Relaxed point defects in BaCaZnP2 (Cmc21)

Each is one defect in a periodic cell, named by the atoms that it adds and removes. Nearby atoms may have rearranged, and its site needn't be the most stable one. Unless it was free, the lattice is the bulk crystal's, which may come from another functional.

Ba in place of one P atom (Ba11Ca10P19Zn10, charge -3), relaxed in r2SCAN+rVV10:
50
Lattice="-8.4092 0 6.9314 -2.1023 -8.4123 -6.9314 2.1023 -8.4123 6.9314" pbc="T T T"
Ca -2.05 -8.353 -4.81
P -4.212 -9.466 -3.382
Zn -4.107 -6.72 -2.332
Ca -2.092 -8.864 -1.376
Ca -6.319 -8.723 -1.367
Ba -2.122 -5.07 -0.116
Ba -4.158 -13.409 0.069
P -0.017 -7.572 0.145
P -4.225 -7.535 0.144
Ba -6.307 -5.026 0.13
P -8.474 -7.432 0.171
P -6.299 -11.037 0.308
P 0.011 -2.595 0.347
P -2.127 -11.014 0.494
Zn -8.364 -10.025 1.025
Zn -4.236 -9.883 1.017
Zn -2.139 -1.599 1.078
Zn -0.027 -10.013 1.165
Ca -2.12 -7.992 2.111
Ca -6.38 -8.025 2.152
Ba 0.006 -13.747 2.57
Ba -6.194 -11.868 3.34
Ba -0.058 -3.489 3.345
Ba -2.211 -11.709 3.642
P -8.378 -9.603 3.584
P -4.237 -9.289 3.573
P 0 -9.307 3.648
Ba -4.251 -3.404 3.557
Ba -8.293 -3.235 3.626
P -6.304 -5.83 3.844
P -2.113 -5.822 3.941
P -4.266 -14.25 3.957
Zn -6.352 -15.308 4.349
Zn 0.022 -6.899 4.358
Zn -4.221 -6.907 4.457
Zn -8.537 -6.76 4.537
Ca -6.336 -8.869 5.562
Ca -2.056 -8.722 5.595
Ba -8.372 -13.142 6.399
Ba -6.341 -5.088 6.912
P -4.202 -7.502 7.033
P 0.098 -7.366 7.122
P -2.092 -11.005 7.316
P -6.259 -11.006 7.423
Zn -4.148 -9.885 7.917
Ca -6.317 -8.112 8.981
Ca -2.024 -7.968 9.07
P -4.161 -9.278 10.498
P -6.32 -5.827 10.527
Ca -6.317 -8.742 12.525

Ba in place of one P atom (Ba11Ca10P19Zn10, charge +2, atomic moments summing to 0.4 μB), relaxed in r2SCAN+rVV10:
50
Lattice="-8.4092 0 6.9314 -2.1023 -8.4123 -6.9314 2.1023 -8.4123 6.9314" pbc="T T T"
Ca -2.09 -7.826 -4.801
P -4.218 -9.227 -3.363
Ba -2.113 -11.765 -3.341
P -2.111 -5.614 -2.938
Zn -4.218 -6.857 -2.465
Ca -6.357 -8.75 -1.389
Ca -2.111 -8.736 -1.431
P 0.002 -7.57 0.075
P -4.2 -7.486 0.058
P -8.338 -7.331 0.135
P -2.138 -11.025 0.157
P -6.331 -10.976 0.356
Ba -2.071 -5.153 0.38
P 0.013 -2.499 0.459
Zn 0.029 -10.029 0.689
Zn -4.232 -9.87 0.855
Zn -8.392 -9.801 1.061
Zn -2.061 -1.382 1.214
Ca -1.983 -8.176 2.079
Ca -6.26 -7.941 2.06
Ba -2.34 -11.991 3.069
Ba -6.385 -11.747 3.485
P -4.12 -9.364 3.483
P -8.413 -9.223 3.517
Ba -4.208 -3.363 3.58
P -4.257 -14.206 3.769
P -2.065 -5.841 3.795
P -6.262 -5.81 3.907
Zn -6.323 -15.256 4.291
Zn -4.175 -6.876 4.274
Zn 0.005 -7.112 4.424
Zn -8.408 -6.851 4.492
Ba 0.071 -10.754 5.102
Ca -6.26 -8.714 5.464
Ca -2.321 -8.616 5.621
Ba -8.413 -13.396 6.838
Ba -4.051 -13.352 6.76
Ba -2.168 -5.015 6.874
P -6.232 -11.031 7.024
P -0.009 -7.512 6.971
Ba -6.343 -4.956 6.993
P -4.293 -7.442 7.081
P -2.048 -10.921 7.37
Zn -4.252 -9.834 7.849
Ca -6.432 -8.054 9.017
Ca -2.145 -7.998 9.001
Ba -6.064 -12.07 9.893
P -4.318 -9.356 10.454
P -6.359 -5.821 10.742
Ca -6.073 -8.584 12.589

Ba in place of one P atom (Ba11Ca10P19Zn10, charge +4, atomic moments summing to 0.3 μB), loosely relaxed in r2SCAN+rVV10:
50
Lattice="-8.4092 0 6.9314 -2.1023 -8.4123 -6.9314 2.1023 -8.4123 6.9314" pbc="T T T"
Ca -2.086 -7.849 -4.79
P -4.225 -9.242 -3.362
Ba -2.104 -11.746 -3.338
P -2.118 -5.616 -2.929
Zn -4.24 -6.869 -2.448
Ca -6.36 -8.78 -1.375
Ca -2.15 -8.734 -1.44
P 0 -7.573 0.062
P -4.205 -7.501 0.068
P -8.343 -7.364 0.15
P -2.094 -11.009 0.257
P -6.329 -10.999 0.379
Zn 0.036 -9.981 0.363
Ba -2.059 -5.189 0.432
P 0.015 -2.516 0.469
Zn -4.256 -9.883 0.875
Zn -8.384 -9.815 1.08
Zn -2.066 -1.424 1.237
Ca -2.025 -8.229 2.026
Ca -6.265 -7.954 2.066
Ba -8.139 -3.707 3.008
Ba -2.402 -12.032 3.143
Ba -6.399 -11.781 3.507
P -4.123 -9.373 3.491
P -8.412 -9.238 3.545
Ba -4.162 -3.375 3.606
P -4.273 -14.241 3.783
P -2.035 -5.906 3.796
P -6.242 -5.832 3.916
Zn -6.314 -15.298 4.328
Zn -4.164 -6.894 4.279
Zn -8.401 -6.877 4.485
Zn 0.024 -6.836 4.597
Ba 0.068 -10.833 5.166
Ca -6.22 -8.708 5.453
Ca -2.339 -8.645 5.618
Ba -4.087 -13.38 6.785
Ba -8.374 -13.404 6.896
P -0.008 -7.577 6.929
Ba -2.174 -4.991 6.898
Ba -6.355 -4.957 6.992
P -6.255 -11.02 7.093
P -4.277 -7.447 7.094
P -2.059 -10.941 7.372
Zn -4.248 -9.845 7.877
Ca -6.389 -8.053 8.977
Ca -2.155 -8.023 9.007
P -4.336 -9.381 10.457
P -6.357 -5.865 10.749
Ca -6.048 -8.632 12.602

Ba in place of one P atom (Ba11Ca10P19Zn10, charge -2, atomic moments summing to 0.4 μB), relaxed in r2SCAN+rVV10:
50
Lattice="-8.4092 0 6.9314 -2.1023 -8.4123 -6.9314 2.1023 -8.4123 6.9314" pbc="T T T"
Ca -2.054 -8.371 -4.798
P -4.222 -9.452 -3.371
Zn -4.125 -6.784 -2.36
Ca -2.098 -8.876 -1.359
Ca -6.334 -8.726 -1.359
Ba -2.116 -5.092 -0.172
Ba -4.155 -13.403 0.055
P -0.015 -7.564 0.133
P -4.227 -7.535 0.143
Ba -6.316 -5.025 0.136
P -8.485 -7.421 0.185
P -6.3 -11.033 0.308
P 0.005 -2.6 0.334
P -2.117 -11.029 0.521
Zn -8.366 -10.02 1.015
Zn -4.235 -9.881 1.022
Zn -2.138 -1.576 1.056
Zn -0.027 -10.013 1.176
Ca -2.12 -7.986 2.111
Ca -6.376 -8.026 2.158
Ba 0.01 -13.729 2.561
Ba -6.182 -11.862 3.335
Ba -0.084 -3.491 3.323
Ba -4.257 -3.403 3.542
P -8.378 -9.597 3.595
P -4.235 -9.292 3.581
P 0.002 -9.297 3.641
Ba -2.208 -11.678 3.684
Ba -8.286 -3.219 3.668
P -6.311 -5.838 3.863
P -2.12 -5.818 3.934
P -4.256 -14.243 3.957
Zn -6.348 -15.294 4.324
Zn 0.018 -6.889 4.342
Zn -4.222 -6.91 4.47
Zn -8.514 -6.833 4.531
Ca -6.33 -8.879 5.575
Ca -2.045 -8.709 5.598
Ba -8.373 -13.129 6.352
Ba -6.317 -5.095 6.944
P -4.194 -7.51 7.041
P 0.097 -7.355 7.126
P -2.084 -11.015 7.306
P -6.272 -11.021 7.451
Zn -4.146 -9.888 7.925
Ca -6.316 -8.115 8.981
Ca -2.026 -7.961 9.068
P -4.161 -9.271 10.504
P -6.323 -5.815 10.502
Ca -6.317 -8.722 12.527

Ca in place of one P atom (Ba10Ca11P19Zn10, charge +1, atomic moments summing to 0.7 μB), relaxed in r2SCAN+rVV10:
50
Lattice="-8.4092 0 6.9314 -2.1023 -8.4123 -6.9314 2.1023 -8.4123 6.9314" pbc="T T T"
Ca -1.893 -7.931 -4.729
P -4.12 -9.252 -3.373
Zn -4.061 -6.907 -2.221
Ca -6.277 -8.814 -1.383
Ca -2.043 -9.022 -1.281
Ba -2.049 -5.125 0.004
P -4.143 -7.599 0.145
P 0.024 -7.619 0.114
P -8.373 -7.483 0.061
Ba -6.199 -5.05 0.137
P -6.304 -11.021 0.366
P 0.008 -2.607 0.353
P -2.075 -11.213 0.679
Zn -8.394 -9.925 0.951
Zn -4.198 -9.962 1.066
Zn 0.039 -10.019 1.145
Zn -2.008 -1.418 1.059
Ca -2.069 -8.06 2.102
Ca -6.312 -8.031 2.115
Ca -1.981 -13.901 2.201
Ba -6.207 -11.842 3.38
Ba 0.022 -3.399 3.368
Ba -8.521 -3.538 3.527
Ba -4.218 -3.373 3.473
P -8.357 -9.406 3.593
P -4.196 -9.289 3.59
P 0.042 -9.278 3.621
P -6.291 -5.785 3.832
P -2.089 -5.792 3.751
P -4.172 -14.257 3.922
Ba -2.132 -11.49 4.089
Zn 0.071 -6.842 4.319
Zn -6.301 -15.364 4.373
Zn -4.22 -6.891 4.404
Zn -8.324 -6.984 4.588
Ca -6.239 -8.92 5.599
Ca -2.029 -8.579 5.611
Ba -8.191 -13.284 6.628
Ba -2.211 -4.924 6.715
P -4.191 -7.462 7.015
Ba -6.313 -5.041 6.956
P 0.091 -7.348 7.066
P -1.997 -10.921 7.324
P -6.198 -11.048 7.422
Zn -4.151 -9.906 7.929
Ca -6.265 -8.071 9
Ca -2.144 -8.054 9.041
P -4.192 -9.361 10.492
P -6.269 -5.788 10.616
Ca -6.277 -8.802 12.493

Ca in place of one P atom (Ba10Ca11P19Zn10, charge +3), relaxed in r2SCAN+rVV10:
50
Lattice="-8.4092 0 6.9314 -2.1023 -8.4123 -6.9314 2.1023 -8.4123 6.9314" pbc="T T T"
Ca -2.066 -8.11 -4.76
Ba -2.102 -11.815 -3.392
P -4.233 -9.323 -3.354
P -2.114 -5.811 -3.024
Zn -4.272 -6.899 -2.49
Ca -6.302 -8.845 -1.36
Ca -2.31 -8.68 -1.314
Ba -2.1 -4.952 0.046
Ba -4.124 -13.381 0.093
P -4.316 -7.447 0.13
Ba -6.352 -5.025 0.129
Ba -0.013 -13.543 0.243
P -8.412 -7.57 0.163
P 0.002 -7.564 0.22
P -0.002 -2.615 0.394
P -6.272 -11.035 0.461
P -2.003 -10.964 0.488
Zn -8.401 -9.966 0.702
Zn -4.203 -9.844 1.025
Zn -2.133 -1.458 1
Ca 0.026 -9.741 2.018
Ca -2.349 -7.711 2.093
Ca -6.366 -8.094 2.168
Ba -4.195 -3.411 3.49
Ba -6.34 -11.814 3.583
P -4.105 -9.331 3.56
Ba -2.286 -11.955 3.684
Ba -8.238 -3.564 3.68
P -4.272 -14.217 3.945
P -8.409 -9.347 3.898
P -6.3 -5.879 3.95
P -2.067 -5.729 3.96
Zn 0.015 -7.006 4.409
Zn -4.126 -6.826 4.542
Zn -6.314 -15.33 4.583
Zn -8.424 -6.941 4.624
Ca -2.072 -8.776 5.604
Ca -6.09 -8.672 5.596
Zn -8.407 -10.192 6.177
P -4.109 -7.424 7.048
Ba -6.274 -4.962 7.008
P -0.002 -7.532 7.075
P -2.114 -11.029 7.308
P -6.373 -10.982 7.382
Zn -4.192 -9.863 7.937
Ca -2.097 -7.977 9.069
Ca -6.04 -7.699 9.053
P -4.28 -9.324 10.498
P -6.302 -5.764 10.976
Ca -6.342 -8.759 12.53

Ca in place of one P atom (Ba10Ca11P19Zn10, charge +5), loosely relaxed in r2SCAN+rVV10:
50
Lattice="-8.4092 0 6.9314 -2.1023 -8.4123 -6.9314 2.1023 -8.4123 6.9314" pbc="T T T"
Ca -2.073 -8.123 -4.756
P -4.253 -9.341 -3.378
P -2.119 -5.818 -3.04
Zn -4.287 -6.933 -2.507
Ca -6.328 -8.888 -1.361
Ca -2.316 -8.692 -1.329
Ba -2.075 -4.96 0.01
P -4.329 -7.457 0.083
Ba -6.337 -5.029 0.09
Ba -4.176 -13.343 0.174
P -8.394 -7.563 0.19
P 0.017 -7.6 0.25
Ba 0.023 -13.514 0.347
P -0.008 -2.605 0.372
P -6.285 -11.03 0.5
P -1.995 -10.952 0.528
Zn -8.403 -9.962 0.786
Zn -4.212 -9.851 1.007
Zn -2.133 -1.512 0.996
Ca 0.086 -9.787 1.954
Ca -2.381 -7.707 2.013
Ca -6.34 -8.1 2.148
Ba -4.175 -3.436 3.463
Ba -0.009 -3.4 3.473
Ba -6.322 -11.833 3.616
P -4.053 -9.302 3.553
Ba -2.307 -11.979 3.707
Ba -8.23 -3.597 3.653
P -4.28 -14.254 3.896
P -8.41 -9.347 3.868
P -6.282 -5.897 3.935
P -2.029 -5.801 3.981
Zn -4.124 -6.836 4.542
Zn -6.291 -15.326 4.611
Zn -8.42 -6.95 4.571
Zn 0.022 -6.621 4.824
Ca -6.099 -8.656 5.581
Ca -2.146 -8.743 5.638
Zn -8.414 -10.196 6.136
P -0.003 -7.566 7.031
P -4.116 -7.41 7.033
Ba -6.295 -4.931 6.961
P -6.365 -11.003 7.318
P -2.118 -11.015 7.283
Zn -4.227 -9.877 7.903
Ca -5.992 -7.622 9.005
Ca -2.13 -8.032 9.052
P -4.368 -9.346 10.465
P -6.317 -5.806 11.026
Ca -6.247 -8.737 12.577

Ca in place of one P atom (Ba10Ca11P19Zn10, charge -1, atomic moments summing to 0.7 μB), relaxed in r2SCAN+rVV10:
50
Lattice="-8.4092 0 6.9314 -2.1023 -8.4123 -6.9314 2.1023 -8.4123 6.9314" pbc="T T T"
Ca -2.023 -8.451 -4.888
P -4.208 -9.372 -3.356
Zn -4.246 -6.796 -2.285
Ca -2.089 -8.852 -1.371
Ca -6.34 -8.783 -1.357
Ba -2.108 -5.083 -0.178
Ba -4.157 -13.397 0.061
P -4.226 -7.554 0.139
P -0.007 -7.549 0.089
Ba -6.286 -5.017 0.103
P -8.468 -7.453 0.156
P -6.274 -11.061 0.325
P 0.005 -2.603 0.376
P -2.091 -11.045 0.487
Zn -8.319 -10.009 0.982
Zn -4.211 -9.89 1.025
Zn -2.157 -1.546 1.035
Zn -0.006 -9.977 1.102
Ca -6.338 -7.997 2.139
Ca -2.101 -7.968 2.097
Ca -0.238 -14.044 2.855
Ba -6.225 -11.833 3.392
Ba -0.044 -3.467 3.412
Ba -4.225 -3.4 3.513
P -8.352 -9.503 3.579
P -4.21 -9.273 3.577
P 0.002 -9.269 3.615
Ba -8.35 -3.321 3.567
Ba -2.239 -11.679 3.676
P -4.287 -14.232 3.941
P -6.264 -5.798 3.853
P -2.107 -5.794 3.919
Zn -6.359 -15.311 4.362
Zn 0.021 -6.87 4.354
Zn -8.464 -6.823 4.418
Zn -4.207 -6.893 4.464
Ca -6.307 -8.854 5.567
Ca -2.047 -8.693 5.6
Ba -8.347 -13.242 6.568
Ba -6.322 -5.064 6.938
P -4.188 -7.487 7.04
P 0.11 -7.377 7.154
P -2.087 -10.999 7.293
P -6.251 -11.015 7.395
Zn -4.159 -9.877 7.919
Ca -6.311 -8.068 8.983
Ca -2.062 -7.962 9.078
P -4.186 -9.29 10.503
P -6.329 -5.796 10.608
Ca -6.316 -8.771 12.496

Ca in place of one P atom (Ba10Ca11P19Zn10, charge +2, atomic moments summing to 0.4 μB), relaxed in r2SCAN+rVV10:
50
Lattice="-8.4092 0 6.9314 -2.1023 -8.4123 -6.9314 2.1023 -8.4123 6.9314" pbc="T T T"
Ca -1.918 -8.023 -4.755
P -4.119 -9.262 -3.364
Zn -4.074 -6.943 -2.247
Ca -6.279 -8.818 -1.377
Ca -2.037 -9.056 -1.27
Ba -2.048 -5.119 0.014
P -4.128 -7.602 0.128
P 0.02 -7.598 0.075
P -8.379 -7.482 0.069
Ba -6.207 -5.056 0.163
P -6.298 -11.019 0.365
P 0.005 -2.593 0.352
P -2.039 -11.238 0.724
Zn -8.384 -9.925 0.936
Zn -4.188 -9.971 1.089
Zn 0.06 -10.008 1.123
Zn -2.028 -1.43 1.052
Ca -2.061 -8.059 2.093
Ca -6.312 -8.033 2.112
Ca -2.05 -13.89 2.195
Ba -6.219 -11.848 3.367
Ba 0.021 -3.412 3.358
Ba -4.203 -3.365 3.483
P -8.347 -9.4 3.604
P -4.192 -9.285 3.583
P 0.044 -9.269 3.611
Ba -8.45 -3.449 3.558
P -2.086 -5.794 3.745
P -6.29 -5.769 3.82
P -4.168 -14.258 3.931
Ba -2.166 -11.46 4.148
Zn 0.068 -6.838 4.302
Zn -6.297 -15.37 4.386
Zn -4.227 -6.881 4.408
Zn -8.302 -6.994 4.547
Ca -6.234 -8.932 5.598
Ca -2.027 -8.553 5.614
Ba -8.184 -13.331 6.614
Ba -2.22 -4.913 6.698
Ba -6.312 -5.037 6.943
P -4.194 -7.46 7.013
P 0.092 -7.338 7.093
P -2.009 -10.911 7.33
P -6.208 -11.065 7.429
Zn -4.161 -9.901 7.931
Ca -6.265 -8.05 8.988
Ca -2.149 -8.064 9.045
P -4.196 -9.353 10.497
P -6.264 -5.789 10.63
Ca -6.286 -8.782 12.496

Ca in place of one P atom (Ba10Ca11P19Zn10, charge +4, atomic moments summing to 0.2 μB), relaxed in r2SCAN+rVV10:
50
Lattice="-8.4092 0 6.9314 -2.1023 -8.4123 -6.9314 2.1023 -8.4123 6.9314" pbc="T T T"
Ca -2.063 -8.125 -4.764
Ba -2.1 -11.8 -3.433
P -4.24 -9.331 -3.374
P -2.112 -5.824 -3.036
Zn -4.278 -6.914 -2.502
Ca -6.308 -8.867 -1.364
Ca -2.308 -8.686 -1.325
Ba -2.092 -4.963 0.02
P -4.316 -7.456 0.11
Ba -6.342 -5.038 0.117
Ba -4.169 -13.352 0.157
P -8.409 -7.576 0.163
P 0.013 -7.579 0.237
Ba 0.025 -13.528 0.315
P -0.007 -2.613 0.372
P -6.283 -11.032 0.478
P -2 -10.965 0.495
Zn -8.406 -9.967 0.72
Zn -4.208 -9.85 1.015
Zn -2.135 -1.498 0.992
Ca 0.062 -9.781 1.967
Ca -2.359 -7.72 2.056
Ca -6.357 -8.101 2.153
Ba -4.189 -3.423 3.475
Ba -6.339 -11.821 3.608
P -4.092 -9.32 3.555
Ba -2.289 -11.956 3.703
Ba -8.23 -3.578 3.67
P -4.277 -14.236 3.92
P -8.408 -9.349 3.881
P -6.287 -5.887 3.932
P -2.052 -5.763 3.979
Zn -4.129 -6.838 4.544
Zn -6.3 -15.339 4.604
Zn -8.411 -6.948 4.59
Zn 0.009 -6.671 4.765
Ca -2.096 -8.772 5.604
Ca -6.097 -8.67 5.586
Zn -8.414 -10.214 6.14
P -4.11 -7.423 7.036
Ba -6.285 -4.949 6.972
P -0.007 -7.538 7.065
P -6.363 -11.001 7.335
P -2.119 -11.025 7.296
Zn -4.21 -9.868 7.914
Ca -6.015 -7.659 9.026
Ca -2.118 -8.008 9.06
P -4.318 -9.335 10.478
P -6.313 -5.788 11.009
Ca -6.319 -8.757 12.532

Zn in place of one P atom (Ba10Ca10P19Zn11, charge +1), loosely relaxed in r2SCAN+rVV10:
50
Lattice="-8.4092 0 6.9314 -2.1023 -8.4123 -6.9314 2.1023 -8.4123 6.9314" pbc="T T T"
Ca -2.112 -7.991 -4.829
Ba -2.114 -11.817 -3.401
P -4.221 -9.329 -3.378
P -2.103 -5.813 -3.029
Zn -4.211 -6.952 -2.477
Ca -6.324 -8.845 -1.379
Ca -2.094 -8.829 -1.379
Ba -4.192 -13.402 0.031
Ba -2.036 -4.983 0.027
P -8.391 -7.483 0.093
P -4.214 -7.501 0.057
P 0.004 -7.58 0.172
P -2.095 -11.053 0.35
P -6.303 -11.023 0.415
P -0.004 -2.572 0.39
Zn 0.024 -10.009 0.948
Zn -8.407 -9.879 0.993
Zn -4.189 -9.925 0.966
Zn -2.106 -1.465 1.013
Ca -2.194 -7.907 2.027
Ca -6.276 -8.023 2.083
Zn -0.007 -9.259 3.401
Ba -8.37 -3.517 3.383
Ba -2.141 -11.915 3.453
Ba -6.345 -11.806 3.541
P -4.105 -9.352 3.532
P -8.4 -9.311 3.542
Ba -4.222 -3.404 3.496
P -4.223 -14.215 3.846
P -6.308 -5.845 3.903
P -2.119 -5.77 3.881
Zn -8.41 -6.95 4.42
Zn -6.31 -15.316 4.454
Zn -4.193 -6.916 4.457
Zn -0.029 -6.947 4.489
Ca -6.294 -8.821 5.535
Ca -2.134 -8.76 5.622
Ba -8.401 -13.425 6.943
Ba -4.18 -13.425 6.905
P -4.212 -7.493 7.008
Ba -6.336 -4.965 6.985
P -0.014 -7.473 7.059
P -6.257 -11.065 7.238
P -2.068 -11.021 7.301
Zn -4.201 -9.926 7.88
Ca -2.118 -8.01 9.036
Ca -6.227 -7.941 8.955
P -4.293 -9.328 10.475
P -6.324 -5.811 10.799
Ca -6.269 -8.742 12.548

Zn in place of one P atom (Ba10Ca10P19Zn11, charge +3), loosely relaxed in r2SCAN+rVV10:
50
Lattice="-8.4092 0 6.9314 -2.1023 -8.4123 -6.9314 2.1023 -8.4123 6.9314" pbc="T T T"
Ca -2.103 -8.043 -4.835
P -4.223 -9.358 -3.396
P -2.111 -5.829 -3.065
Zn -4.226 -6.963 -2.488
Ca -6.32 -8.885 -1.373
Ca -2.132 -8.837 -1.399
P -4.247 -7.504 0.033
Ba -2.077 -5.006 0.009
Ba -4.199 -13.388 0.099
P -8.381 -7.503 0.106
P -0.013 -7.549 0.172
P -6.302 -11.046 0.441
P 0.001 -2.597 0.356
P -2.07 -10.996 0.512
Zn 0.001 -9.889 0.721
Zn -8.397 -9.894 0.992
Zn -4.233 -9.931 0.992
Zn -2.114 -1.518 0.983
Ca -2.284 -7.944 1.958
Ca -6.285 -8.025 2.084
Zn -0.011 -9.208 3.398
Ba -6.363 -11.849 3.546
Ba -4.176 -3.465 3.464
Ba -0.002 -3.409 3.451
Ba -2.179 -11.929 3.608
P -4.136 -9.362 3.555
P -8.398 -9.335 3.564
Ba -8.338 -3.52 3.595
P -4.229 -14.225 3.854
P -6.301 -5.852 3.894
P -2.055 -5.888 3.895
Zn -8.413 -6.971 4.369
Zn -6.278 -15.352 4.484
Zn -4.202 -6.931 4.488
Zn 0.007 -6.731 4.712
Ca -6.277 -8.812 5.545
Ca -2.187 -8.775 5.622
Ba -4.226 -13.432 6.963
P -4.186 -7.472 7.013
P -0.006 -7.549 7.002
Ba -6.304 -4.992 6.963
Ba -8.354 -13.41 7.102
P -2.092 -11.039 7.287
P -6.306 -10.982 7.429
Zn -4.177 -9.919 7.936
Ca -6.158 -7.941 8.913
Ca -2.109 -8.022 9.038
P -4.265 -9.339 10.476
P -6.335 -5.901 10.849
Ca -6.208 -8.745 12.555

Zn in place of one P atom (Ba10Ca10P19Zn11, charge -1, atomic moments summing to 0.7 μB), relaxed in r2SCAN+rVV10:
50
Lattice="-8.4092 0 6.9314 -2.1023 -8.4123 -6.9314 2.1023 -8.4123 6.9314" pbc="T T T"
Ca -2.094 -8.001 -4.835
Ba -2.113 -11.794 -3.41
P -4.208 -9.32 -3.387
Zn -2.113 -5.756 -3.039
Zn -4.263 -6.835 -2.491
Ca -6.312 -8.824 -1.375
Ca -2.09 -8.771 -1.395
Ba -4.191 -13.425 0.031
Ba -6.278 -5.02 0.009
P -8.417 -7.51 0.071
P -4.217 -7.526 0.09
P 0.016 -7.524 0.096
Ba -2.097 -5.019 0.058
P -6.298 -11.048 0.382
P -2.088 -11.02 0.362
P 0.014 -2.617 0.425
Zn -8.402 -9.905 1.018
Zn -4.208 -9.896 0.979
Zn 0.01 -9.912 0.99
Zn -2.105 -1.489 1.027
Ca -6.302 -7.985 2.099
Ca -2.098 -8.012 2.088
Ba -6.335 -11.816 3.48
Ba -2.169 -11.819 3.479
P -8.388 -9.333 3.54
P -4.2 -9.325 3.54
P 0.003 -9.337 3.542
Ba -8.389 -3.398 3.482
Ba -4.209 -3.401 3.504
P -4.304 -14.212 3.853
P -6.24 -5.797 3.862
P -2.09 -5.795 3.856
Zn -6.345 -15.331 4.446
Zn -4.168 -6.914 4.446
Zn -0.002 -6.93 4.442
Zn -8.367 -6.833 4.431
Ca -6.297 -8.824 5.547
Ca -2.092 -8.848 5.555
Ba -8.392 -13.412 6.928
Ba -6.31 -5.024 6.947
P -4.196 -7.507 7.007
P 0 -7.51 7.002
P -6.281 -11.037 7.309
P -2.09 -11.034 7.339
Zn -4.195 -9.906 7.924
Ca -6.306 -8.008 9.019
Ca -2.105 -7.991 9.026
P -4.198 -9.33 10.476
P -6.345 -5.802 10.774
Ca -6.313 -8.848 12.492

Zn in place of one P atom (Ba10Ca10P19Zn11, charge -3), relaxed in r2SCAN+rVV10:
50
Lattice="-8.4092 0 6.9314 -2.1023 -8.4123 -6.9314 2.1023 -8.4123 6.9314" pbc="T T T"
Ca -2.098 -7.93 -4.806
Ba -2.087 -11.795 -3.418
P -4.196 -9.356 -3.394
Zn -2.129 -5.562 -3.238
Zn -4.176 -6.783 -2.537
Ca -6.288 -8.805 -1.382
Ca -2.081 -8.732 -1.402
Ba -2.112 -5.034 -0.064
Ba -6.289 -5.036 0.018
Ba -4.167 -13.43 0.095
P -8.415 -7.541 0.061
P -4.219 -7.543 0.14
P 0.014 -7.535 0.142
P -2.086 -11.005 0.331
P -6.292 -11.046 0.382
P 0.011 -2.65 0.419
Zn -8.418 -9.923 1.026
Zn -4.192 -9.896 1.001
Zn -0.004 -9.913 1.022
Zn -2.089 -1.518 1.047
Ca -6.312 -7.994 2.108
Ca -2.097 -7.971 2.113
Ba -2.24 -11.863 3.44
Ba -6.285 -11.801 3.49
P -8.406 -9.365 3.529
Ba -8.378 -3.392 3.461
Ba -4.188 -3.425 3.522
P -0.006 -9.362 3.551
P -4.203 -9.302 3.574
P -4.325 -14.26 3.885
P -6.235 -5.809 3.866
P -2.07 -5.787 3.926
Zn -8.458 -6.741 4.353
Zn -6.37 -15.349 4.461
Zn -4.157 -6.917 4.471
Zn 0.011 -6.949 4.454
Ca -6.332 -8.776 5.54
Ca -2.089 -8.881 5.554
Ba -6.318 -5.037 6.945
Ba -8.38 -13.402 6.966
P 0.003 -7.555 6.979
P -4.192 -7.502 7.027
P -6.28 -11.009 7.274
P -2.105 -11.047 7.358
Zn -4.202 -9.921 7.946
Ca -6.311 -8.027 9.032
Ca -2.091 -8.013 9.036
P -4.187 -9.351 10.478
P -6.344 -5.813 10.763
Ca -6.315 -8.879 12.5

Zn in place of one P atom (Ba10Ca10P19Zn11, charge +2, atomic moments summing to 0.4 μB), loosely relaxed in r2SCAN+rVV10:
50
Lattice="-8.4092 0 6.9314 -2.1023 -8.4123 -6.9314 2.1023 -8.4123 6.9314" pbc="T T T"
Ca -2.111 -8.025 -4.844
P -4.227 -9.337 -3.396
P -2.107 -5.827 -3.058
Zn -4.221 -6.954 -2.49
Ca -6.318 -8.86 -1.378
Ca -2.112 -8.818 -1.396
P -4.224 -7.495 0.042
Ba -2.059 -4.98 0.009
Ba -4.197 -13.398 0.051
Ba 0.02 -13.422 0.07
P -8.389 -7.494 0.093
P -0.004 -7.567 0.178
P -6.293 -11.03 0.425
P -2.076 -11.01 0.435
P 0.004 -2.586 0.378
Zn 0.021 -9.934 0.806
Zn -8.397 -9.89 0.992
Zn -4.207 -9.916 0.984
Zn -2.11 -1.489 0.982
Ca -2.236 -7.906 2.006
Ca -6.277 -8.018 2.076
Zn -0.013 -9.258 3.426
Ba -2.147 -11.905 3.544
Ba -6.351 -11.823 3.525
P -8.397 -9.317 3.548
P -4.124 -9.349 3.542
Ba -8.365 -3.505 3.477
Ba -4.212 -3.427 3.472
Ba -0.013 -3.4 3.474
P -4.227 -14.217 3.84
P -6.303 -5.844 3.894
P -2.1 -5.791 3.885
Zn -8.407 -6.952 4.358
Zn -6.292 -15.34 4.462
Zn -4.193 -6.914 4.471
Zn -0.027 -6.856 4.562
Ca -6.286 -8.803 5.531
Ca -2.166 -8.769 5.612
Ba -4.188 -13.432 6.922
P -4.204 -7.48 7.006
P -0.008 -7.516 7.004
Ba -6.316 -4.967 6.97
P -6.282 -11.024 7.312
P -2.084 -11.028 7.287
Zn -4.192 -9.92 7.901
Ca -6.193 -7.945 8.938
Ca -2.113 -8.011 9.023
P -4.271 -9.333 10.467
P -6.331 -5.855 10.821
Ca -6.233 -8.759 12.54
